Relaxed structures from a DFT study of Se on Si's site next to Se on Si's site in Si (Fd-3m)

They can include metastable forms and reference structures, such as a clean host or a free molecule. Learned potentials proposed many of the starting structures, and made any amorphous part.

A periodic cell (Se2Si214, charge +1, net moment 1 μB), relaxed in HSE06:
216
Lattice="16.3327 0 0 0 0 16.3327 0 -16.3327 0" pbc="T T T"
Si 6.12 -15.654 0.679
Si 0.68 -15.649 0.685
Si 11.561 -15.649 0.693
Si 3.402 -12.932 0.681
Si 8.844 -12.929 0.684
Si 14.288 -12.922 0.693
Si 0.683 -10.202 0.687
Si 6.125 -10.21 0.679
Si 11.568 -10.205 0.684
Si 3.407 -7.49 0.671
Si 8.848 -7.486 0.679
Si 14.292 -7.481 0.679
Si 0.682 -4.766 0.677
Si 6.129 -4.768 0.671
Si 11.571 -4.763 0.681
Si 3.405 -2.043 0.677
Si 8.841 -2.044 0.686
Si 14.288 -2.041 0.685
Si 4.762 -14.292 2.041
Si 15.651 -14.289 2.044
Si 2.04 -11.574 2.043
Si 7.484 -11.569 2.043
Si 4.765 -8.85 2.038
Si 15.649 -8.853 2.035
Si 10.208 -8.845 2.043
Si 2.045 -6.133 2.029
Si 7.489 -6.126 2.038
Si 12.93 -6.123 2.041
Si 4.772 -3.406 2.029
Si 10.213 -3.401 2.043
Si 15.653 -3.405 2.037
Si 2.044 -0.681 2.037
Si 7.492 -0.678 2.035
Si 12.928 -0.679 2.045
Si 10.204 -14.287 2.051
Si 12.925 -11.565 2.051
Si 3.404 -15.657 3.4
Si 8.848 -15.654 3.407
Si 14.288 -15.649 3.401
Si 0.68 -12.935 3.407
Si 6.126 -12.935 3.401
Si 11.568 -12.929 3.41
Si 3.407 -10.217 3.398
Si 8.848 -10.21 3.402
Si 14.293 -10.209 3.407
Si 0.69 -7.508 3.38
Si 6.13 -7.491 3.397
Si 11.574 -7.487 3.401
Si 3.415 -4.777 3.383
Si 8.856 -4.768 3.398
Si 14.296 -4.765 3.4
Si 6.147 -2.051 3.38
Si 0.685 -2.046 3.392
Si 11.574 -2.041 3.407
Si 15.652 -6.163 4.726
Si 2.054 -3.415 4.735
Si 4.801 -0.68 4.726
Si 15.655 -0.683 4.749
Si 2.044 -14.301 4.769
Si 7.486 -14.292 4.765
Si 12.932 -14.293 4.77
Si 4.765 -11.577 4.762
Si 10.207 -11.568 4.768
Si 15.653 -11.574 4.768
Si 2.045 -8.859 4.755
Si 7.489 -8.85 4.762
Si 12.93 -8.847 4.766
Si 4.77 -6.131 4.757
Si 10.216 -6.126 4.762
Si 7.498 -3.406 4.755
Si 12.94 -3.405 4.769
Si 10.213 -0.681 4.768
Si 0.668 -15.668 6.126
Si 6.128 -15.657 6.123
Si 11.575 -15.65 6.135
Si 3.401 -12.936 6.126
Si 8.846 -12.932 6.125
Si 14.289 -12.936 6.134
Si 0.682 -10.211 6.122
Si 6.129 -10.217 6.12
Si 11.571 -10.208 6.125
Si 3.415 -7.505 6.112
Si 8.856 -7.49 6.12
Si 14.296 -7.489 6.123
Si 0.715 -4.834 6.055
Si 6.144 -4.777 6.112
Si 11.575 -4.762 6.126
Si 3.473 -2.076 6.055
Si 8.85 -2.043 6.122
Si 14.307 -2.029 6.126
Si 15.632 -3.53 7.358
Si 2.168 -0.661 7.359
Si 4.758 -14.301 7.483
Si 10.205 -14.289 7.491
Si 15.664 -14.293 7.501
Si 2.045 -11.568 7.483
Si 7.485 -11.574 7.487
Si 12.928 -11.566 7.491
Si 4.772 -8.859 7.482
Si 15.653 -8.852 7.483
Si 10.213 -8.846 7.487
Si 2.054 -6.153 7.473
Si 7.498 -6.133 7.482
Si 12.94 -6.119 7.484
Si 4.792 -3.415 7.473
Si 10.206 -3.406 7.483
Si 7.491 -0.681 7.483
Si 12.932 -0.693 7.501
Se 0.907 -2.27 8.62
Si 8.842 -15.649 8.847
Si 14.164 -15.524 8.826
Si 0.678 -12.915 8.849
Si 6.12 -12.935 8.847
Si 11.531 -12.892 8.846
Si 3.405 -10.211 8.845
Si 8.841 -10.202 8.844
Si 14.288 -10.203 8.847
Si 0.685 -7.497 8.842
Si 6.147 -7.508 8.837
Si 11.574 -7.481 8.847
Si 3.473 -4.834 8.812
Si 8.85 -4.766 8.845
Si 6.135 -2.046 8.842
Si 11.554 -2.039 8.849
Si 3.401 -15.668 8.859
Si 14.307 -4.762 8.859
Si 2.026 -14.293 10.196
Si 7.483 -14.289 10.209
Si 12.86 -14.221 10.242
Si 4.759 -11.574 10.207
Si 15.647 -11.558 10.213
Si 10.186 -11.547 10.217
Si 2.044 -8.852 10.207
Si 7.492 -8.853 10.211
Si 12.928 -8.844 10.209
Si 4.802 -6.163 10.208
Si 10.213 -6.12 10.207
Si 15.655 -6.14 10.205
Si 2.169 -3.53 10.228
Si 7.491 -3.405 10.207
Si 12.932 -3.387 10.196
Si 4.779 -0.683 10.205
Si 10.197 -0.676 10.213
Se 15.424 -0.451 10.436
Si 6.126 -15.649 11.572
Si 11.54 -15.64 11.581
Si 3.393 -12.936 11.571
Si 8.834 -12.922 11.572
Si 14.279 -12.902 11.581
Si 0.68 -10.203 11.572
Si 6.12 -10.209 11.567
Si 11.561 -10.196 11.572
Si 3.404 -7.489 11.564
Si 8.848 -7.481 11.567
Si 14.288 -7.487 11.572
Si 0.668 -4.762 11.553
Si 6.128 -4.765 11.564
Si 11.575 -4.754 11.571
Si 3.401 -2.029 11.553
Si 8.842 -2.041 11.571
Si 0.701 -15.524 11.696
Si 14.165 -2.061 11.695
Si 4.758 -14.293 12.928
Si 10.189 -14.278 12.943
Si 2.036 -11.566 12.932
Si 7.477 -11.565 12.935
Si 12.917 -11.55 12.943
Si 4.762 -8.847 12.929
Si 10.204 -8.838 12.935
Si 15.65 -8.844 12.932
Si 2.044 -6.119 12.92
Si 7.486 -6.123 12.929
Si 12.932 -6.119 12.928
Si 4.758 -3.405 12.92
Si 10.205 -3.398 12.932
Si 15.664 -3.387 12.928
Si 2.026 -0.693 12.928
Si 7.483 -0.679 12.932
Si 15.618 -14.221 13
Si 12.86 -0.647 13
Si 3.393 -15.65 14.285
Si 8.834 -15.649 14.299
Si 14.279 -15.64 14.319
Si 0.681 -12.892 14.329
Si 6.117 -12.929 14.292
Si 11.562 -12.924 14.297
Si 3.402 -10.208 14.289
Si 8.844 -10.205 14.292
Si 14.287 -10.196 14.299
Si 0.68 -7.481 14.286
Si 6.126 -7.487 14.286
Si 11.567 -7.478 14.292
Si 3.401 -4.762 14.285
Si 8.846 -4.763 14.289
Si 14.289 -4.754 14.285
Si 0.678 -2.039 14.306
Si 6.12 -2.041 14.286
Si 11.531 -2.042 14.329
Si 2.04 -8.846 15.647
Si 4.765 -6.126 15.644
Si 15.653 -6.12 15.647
Si 7.485 -3.401 15.647
Si 4.759 -0.681 15.647
Si 2.036 -14.289 15.655
Si 7.477 -14.287 15.656
Si 12.917 -14.278 15.671
Si 4.759 -11.568 15.653
Si 10.203 -11.564 15.657
Si 15.643 -11.547 15.674
Si 7.484 -8.845 15.652
Si 12.925 -8.838 15.656
Si 10.207 -6.12 15.653
Si 2.045 -3.406 15.653
Si 12.928 -3.398 15.655
Si 10.186 -0.671 15.674
Si 15.647 -0.676 15.663

A periodic cell (Se2Si214, charge +2), relaxed in HSE06:
216
Lattice="16.3327 0 0 0 0 16.3327 0 -16.3327 0" pbc="T T T"
Si 6.117 -15.653 0.678
Si 0.68 -15.648 0.686
Si 11.558 -15.647 0.696
Si 3.403 -12.932 0.68
Si 8.842 -12.928 0.685
Si 14.286 -12.919 0.696
Si 0.684 -10.202 0.686
Si 6.126 -10.21 0.678
Si 11.567 -10.203 0.685
Si 3.409 -7.492 0.668
Si 8.849 -7.486 0.678
Si 14.293 -7.478 0.678
Si 0.682 -4.766 0.676
Si 6.131 -4.77 0.668
Si 11.571 -4.763 0.68
Si 3.406 -2.043 0.676
Si 8.841 -2.045 0.686
Si 14.287 -2.041 0.686
Si 4.762 -14.291 2.041
Si 15.651 -14.288 2.045
Si 2.041 -11.576 2.043
Si 7.484 -11.568 2.043
Si 4.766 -8.851 2.037
Si 15.649 -8.853 2.035
Si 10.207 -8.845 2.043
Si 2.047 -6.136 2.025
Si 7.491 -6.126 2.037
Si 12.93 -6.122 2.041
Si 4.775 -3.407 2.025
Si 10.216 -3.401 2.043
Si 15.653 -3.407 2.035
Si 2.046 -0.681 2.035
Si 7.492 -0.677 2.035
Si 12.927 -0.679 2.045
Si 10.202 -14.285 2.053
Si 12.924 -11.562 2.053
Si 3.406 -15.658 3.399
Si 8.849 -15.653 3.41
Si 14.288 -15.649 3.401
Si 0.68 -12.939 3.411
Si 6.127 -12.935 3.4
Si 11.566 -12.927 3.411
Si 3.409 -10.219 3.396
Si 8.849 -10.21 3.401
Si 14.293 -10.21 3.41
Si 0.693 -7.51 3.378
Si 6.133 -7.494 3.394
Si 11.574 -7.488 3.4
Si 3.421 -4.782 3.375
Si 8.859 -4.77 3.396
Si 14.298 -4.766 3.399
Si 6.149 -2.054 3.378
Si 0.688 -2.049 3.386
Si 11.578 -2.04 3.411
Si 15.652 -6.166 4.721
Si 2.059 -3.42 4.722
Si 4.806 -0.68 4.721
Si 15.658 -0.686 4.742
Si 2.048 -14.303 4.773
Si 7.486 -14.291 4.765
Si 12.931 -14.292 4.767
Si 4.767 -11.577 4.76
Si 10.206 -11.567 4.768
Si 15.653 -11.578 4.772
Si 2.047 -8.863 4.752
Si 7.491 -8.851 4.761
Si 12.93 -8.847 4.765
Si 4.774 -6.135 4.753
Si 10.217 -6.128 4.76
Si 7.502 -3.407 4.752
Si 12.943 -3.409 4.773
Si 10.217 -0.681 4.772
Si 0.73 -4.844 6.044
Si 3.483 -2.091 6.044
Si 0.666 -15.676 6.128
Si 6.128 -15.658 6.121
Si 11.579 -15.646 6.136
Si 3.402 -12.934 6.125
Si 8.847 -12.932 6.124
Si 14.285 -12.939 6.136
Si 0.682 -10.212 6.122
Si 6.131 -10.219 6.118
Si 11.571 -10.208 6.124
Si 3.421 -7.512 6.106
Si 8.859 -7.492 6.118
Si 14.298 -7.489 6.121
Si 6.152 -4.782 6.106
Si 11.573 -4.763 6.125
Si 8.851 -2.043 6.121
Si 14.315 -2.026 6.128
Si 15.659 -3.534 7.354
Si 2.173 -0.686 7.354
Si 4.754 -14.303 7.479
Si 10.205 -14.288 7.492
Si 15.667 -14.295 7.509
Si 2.045 -11.567 7.482
Si 7.484 -11.576 7.486
Si 12.927 -11.566 7.492
Si 4.775 -8.863 7.48
Si 15.653 -8.853 7.481
Si 10.216 -8.845 7.486
Si 2.059 -6.166 7.468
Si 7.502 -6.135 7.48
Si 12.943 -6.115 7.479
Si 4.805 -3.42 7.468
Si 10.207 -3.406 7.482
Si 7.492 -0.681 7.481
Si 12.934 -0.695 7.509
Se 0.903 -2.264 8.624
Si 8.841 -15.648 8.847
Si 6.116 -12.939 8.847
Si 11.527 -12.888 8.846
Si 3.406 -10.212 8.845
Si 8.841 -10.202 8.843
Si 14.287 -10.202 8.847
Si 0.688 -7.502 8.839
Si 6.149 -7.51 8.834
Si 11.578 -7.477 8.847
Si 3.483 -4.844 8.797
Si 8.851 -4.766 8.845
Si 6.141 -2.049 8.839
Si 3.399 -15.676 8.861
Si 14.159 -15.52 8.852
Si 0.675 -12.908 8.852
Si 14.315 -4.76 8.861
Si 11.548 -2.035 8.852
Si 2.018 -14.295 10.193
Si 7.482 -14.288 10.209
Si 4.755 -11.578 10.206
Si 15.645 -11.553 10.215
Si 10.184 -11.544 10.22
Si 2.046 -8.853 10.207
Si 7.492 -8.853 10.21
Si 12.927 -8.843 10.209
Si 4.806 -6.166 10.207
Si 10.217 -6.116 10.206
Si 15.658 -6.146 10.201
Si 2.173 -3.534 10.201
Si 7.492 -3.407 10.207
Si 12.934 -3.378 10.193
Si 4.785 -0.686 10.201
Si 10.192 -0.673 10.215
Si 12.85 -14.21 10.257
Se 15.429 -0.457 10.43
Si 0.666 -4.76 11.544
Si 3.399 -2.027 11.544
Si 6.126 -15.649 11.572
Si 11.528 -15.635 11.586
Si 3.391 -12.939 11.575
Si 8.831 -12.919 11.573
Si 14.274 -12.889 11.586
Si 0.68 -10.202 11.573
Si 6.117 -10.21 11.567
Si 11.558 -10.192 11.573
Si 3.406 -7.489 11.562
Si 8.849 -7.478 11.567
Si 14.288 -7.487 11.572
Si 6.128 -4.766 11.562
Si 11.579 -4.751 11.575
Si 8.841 -2.041 11.573
Si 0.674 -15.521 11.7
Si 14.16 -2.035 11.7
Si 4.76 -14.292 12.929
Si 10.181 -14.272 12.948
Si 2.035 -11.565 12.932
Si 7.474 -11.562 12.935
Si 12.912 -11.542 12.948
Si 4.762 -8.847 12.929
Si 10.202 -8.835 12.935
Si 15.651 -8.843 12.932
Si 2.048 -6.115 12.917
Si 7.486 -6.122 12.929
Si 12.931 -6.121 12.928
Si 4.754 -3.409 12.917
Si 10.205 -3.396 12.932
Si 15.667 -3.378 12.926
Si 2.018 -0.695 12.926
Si 7.482 -0.679 12.932
Si 15.603 -14.211 13.01
Si 12.85 -0.631 13.01
Si 3.391 -15.646 14.281
Si 8.831 -15.647 14.302
Si 14.274 -15.635 14.332
Si 0.681 -12.888 14.332
Si 6.116 -12.927 14.294
Si 11.559 -12.92 14.301
Si 3.403 -10.207 14.288
Si 8.842 -10.203 14.292
Si 14.286 -10.192 14.302
Si 0.68 -7.477 14.282
Si 6.127 -7.487 14.285
Si 11.566 -7.477 14.294
Si 3.402 -4.763 14.287
Si 8.847 -4.763 14.288
Si 14.285 -4.751 14.281
Si 0.675 -2.035 14.312
Si 6.116 -2.041 14.282
Si 11.527 -2.041 14.332
Si 2.041 -8.845 15.644
Si 4.767 -6.128 15.643
Si 15.653 -6.116 15.642
Si 7.484 -3.401 15.644
Si 4.755 -0.681 15.642
Si 2.035 -14.288 15.655
Si 7.474 -14.285 15.658
Si 12.912 -14.272 15.678
Si 4.759 -11.567 15.654
Si 10.2 -11.561 15.66
Si 15.64 -11.544 15.676
Si 7.484 -8.845 15.652
Si 12.924 -8.835 15.658
Si 10.206 -6.119 15.654
Si 2.045 -3.406 15.653
Si 12.927 -3.396 15.655
Si 10.184 -0.668 15.676
Si 15.645 -0.673 15.668

A periodic cell (Se2Si214), relaxed in HSE06:
216
Lattice="16.3327 0 0 0 0 16.3327 0 -16.3327 0" pbc="T T T"
Si 0.68 -15.651 0.684
Si 6.122 -15.654 0.679
Si 11.563 -15.65 0.69
Si 3.402 -12.932 0.681
Si 8.845 -12.929 0.682
Si 14.289 -12.924 0.69
Si 0.684 -10.202 0.686
Si 6.125 -10.209 0.678
Si 11.569 -10.205 0.682
Si 3.407 -7.488 0.672
Si 8.849 -7.485 0.678
Si 14.293 -7.483 0.679
Si 0.683 -4.765 0.677
Si 6.127 -4.767 0.672
Si 11.571 -4.762 0.681
Si 3.404 -2.043 0.677
Si 8.841 -2.045 0.686
Si 14.29 -2.04 0.684
Si 4.762 -14.292 2.041
Si 10.206 -14.287 2.049
Si 15.651 -14.289 2.044
Si 2.04 -11.571 2.042
Si 7.484 -11.569 2.043
Si 12.927 -11.566 2.049
Si 15.649 -8.853 2.035
Si 4.764 -8.849 2.039
Si 10.208 -8.845 2.043
Si 2.044 -6.13 2.031
Si 7.488 -6.125 2.039
Si 12.931 -6.122 2.04
Si 4.77 -3.405 2.031
Si 10.211 -3.4 2.042
Si 15.653 -3.404 2.037
Si 2.043 -0.681 2.037
Si 7.492 -0.677 2.035
Si 12.929 -0.678 2.044
Si 3.404 -15.657 3.4
Si 8.848 -15.654 3.405
Si 14.289 -15.649 3.401
Si 0.681 -12.932 3.404
Si 6.125 -12.934 3.402
Si 11.569 -12.93 3.41
Si 3.407 -10.215 3.4
Si 8.849 -10.209 3.403
Si 14.293 -10.209 3.405
Si 0.688 -7.506 3.381
Si 6.128 -7.489 3.399
Si 11.574 -7.486 3.402
Si 3.411 -4.772 3.389
Si 8.855 -4.767 3.4
Si 14.296 -4.764 3.4
Si 0.683 -2.044 3.396
Si 6.146 -2.048 3.381
Si 11.571 -2.041 3.404
Si 15.652 -6.159 4.729
Si 2.05 -3.411 4.745
Si 4.798 -0.68 4.729
Si 2.041 -14.3 4.767
Si 7.486 -14.292 4.765
Si 12.933 -14.293 4.772
Si 4.764 -11.577 4.763
Si 10.208 -11.569 4.768
Si 15.653 -11.571 4.765
Si 2.044 -8.857 4.757
Si 7.488 -8.849 4.763
Si 12.931 -8.847 4.765
Si 4.767 -6.128 4.76
Si 10.216 -6.124 4.763
Si 7.496 -3.405 4.757
Si 12.94 -3.401 4.767
Si 10.21 -0.681 4.765
Si 15.652 -0.68 4.754
Si 0.671 -15.662 6.125
Si 6.127 -15.657 6.123
Si 11.573 -15.653 6.133
Si 3.4 -12.939 6.127
Si 8.846 -12.932 6.125
Si 14.292 -12.933 6.133
Si 0.683 -10.21 6.123
Si 6.127 -10.215 6.12
Si 11.571 -10.207 6.125
Si 3.411 -7.499 6.116
Si 8.855 -7.488 6.121
Si 14.296 -7.488 6.123
Si 0.703 -4.826 6.062
Si 6.138 -4.772 6.116
Si 11.578 -4.761 6.127
Si 3.465 -2.064 6.062
Si 8.85 -2.043 6.123
Si 14.301 -2.031 6.125
Si 15.612 -3.527 7.361
Si 2.166 -0.639 7.361
Si 4.76 -14.3 7.486
Si 10.206 -14.29 7.49
Si 15.662 -14.292 7.495
Si 2.044 -11.568 7.483
Si 7.485 -11.571 7.487
Si 12.929 -11.566 7.49
Si 4.77 -8.857 7.483
Si 15.653 -8.851 7.484
Si 10.211 -8.846 7.487
Si 2.05 -6.143 7.477
Si 7.496 -6.13 7.483
Si 12.939 -6.121 7.486
Si 4.782 -3.411 7.477
Si 10.207 -3.405 7.483
Si 7.49 -0.681 7.484
Si 12.931 -0.69 7.495
Se 0.914 -2.274 8.614
Si 8.843 -15.651 8.847
Si 14.167 -15.528 8.806
Si 0.681 -12.92 8.846
Si 6.123 -12.932 8.846
Si 11.535 -12.895 8.846
Si 3.404 -10.21 8.845
Si 8.841 -10.202 8.843
Si 14.29 -10.204 8.847
Si 0.683 -7.492 8.844
Si 6.146 -7.506 8.839
Si 11.571 -7.484 8.847
Si 3.465 -4.826 8.824
Si 8.85 -4.765 8.845
Si 6.131 -2.044 8.844
Si 11.56 -2.042 8.846
Si 3.402 -15.662 8.856
Si 14.301 -4.763 8.856
Si 2.032 -14.292 10.197
Si 7.483 -14.289 10.209
Si 12.868 -14.229 10.23
Si 4.762 -11.571 10.207
Si 15.65 -11.563 10.21
Si 10.187 -11.548 10.214
Si 2.043 -8.851 10.206
Si 7.492 -8.853 10.21
Si 12.929 -8.844 10.209
Si 4.798 -6.159 10.208
Si 10.21 -6.123 10.207
Si 15.652 -6.134 10.208
Si 2.166 -3.527 10.248
Si 7.49 -3.404 10.206
Si 12.931 -3.393 10.197
Si 4.773 -0.68 10.208
Si 10.202 -0.678 10.21
Se 15.42 -0.448 10.44
Si 6.126 -15.649 11.571
Si 11.551 -15.643 11.577
Si 3.394 -12.933 11.567
Si 8.837 -12.924 11.571
Si 14.283 -12.912 11.577
Si 0.68 -10.204 11.57
Si 6.122 -10.209 11.566
Si 11.563 -10.198 11.571
Si 3.404 -7.488 11.564
Si 8.848 -7.483 11.566
Si 14.289 -7.487 11.571
Si 0.671 -4.763 11.558
Si 6.127 -4.764 11.564
Si 11.573 -4.754 11.567
Si 3.402 -2.031 11.558
Si 8.843 -2.04 11.57
Si 0.721 -15.528 11.692
Si 14.167 -2.082 11.692
Si 4.755 -14.293 12.927
Si 10.195 -14.282 12.938
Si 2.037 -11.566 12.93
Si 7.478 -11.566 12.933
Si 12.922 -11.555 12.938
Si 4.762 -8.847 12.928
Si 10.206 -8.839 12.933
Si 15.65 -8.844 12.931
Si 2.041 -6.121 12.92
Si 7.487 -6.122 12.928
Si 12.933 -6.116 12.927
Si 4.76 -3.401 12.92
Si 10.206 -3.398 12.93
Si 15.662 -3.392 12.929
Si 2.032 -0.69 12.929
Si 7.483 -0.678 12.931
Si 15.63 -14.229 12.992
Si 12.868 -0.658 12.991
Si 3.394 -15.653 14.287
Si 8.837 -15.65 14.297
Si 14.283 -15.643 14.309
Si 0.681 -12.895 14.325
Si 6.117 -12.93 14.29
Si 11.566 -12.926 14.294
Si 3.402 -10.207 14.289
Si 8.845 -10.205 14.291
Si 14.289 -10.198 14.297
Si 0.68 -7.484 14.289
Si 6.125 -7.486 14.286
Si 11.569 -7.478 14.29
Si 3.4 -4.761 14.282
Si 8.846 -4.762 14.289
Si 14.292 -4.754 14.287
Si 0.681 -2.042 14.3
Si 6.123 -2.041 14.289
Si 11.535 -2.042 14.325
Si 2.04 -8.846 15.649
Si 4.764 -6.124 15.644
Si 15.653 -6.123 15.65
Si 7.485 -3.4 15.649
Si 4.762 -0.681 15.65
Si 2.037 -14.29 15.654
Si 7.478 -14.287 15.654
Si 12.922 -14.282 15.665
Si 4.759 -11.569 15.652
Si 10.205 -11.565 15.655
Si 15.645 -11.548 15.672
Si 7.484 -8.845 15.651
Si 12.926 -8.839 15.654
Si 10.208 -6.12 15.652
Si 2.044 -3.405 15.653
Si 12.929 -3.398 15.654
Si 10.187 -0.673 15.672
Si 15.65 -0.678 15.658
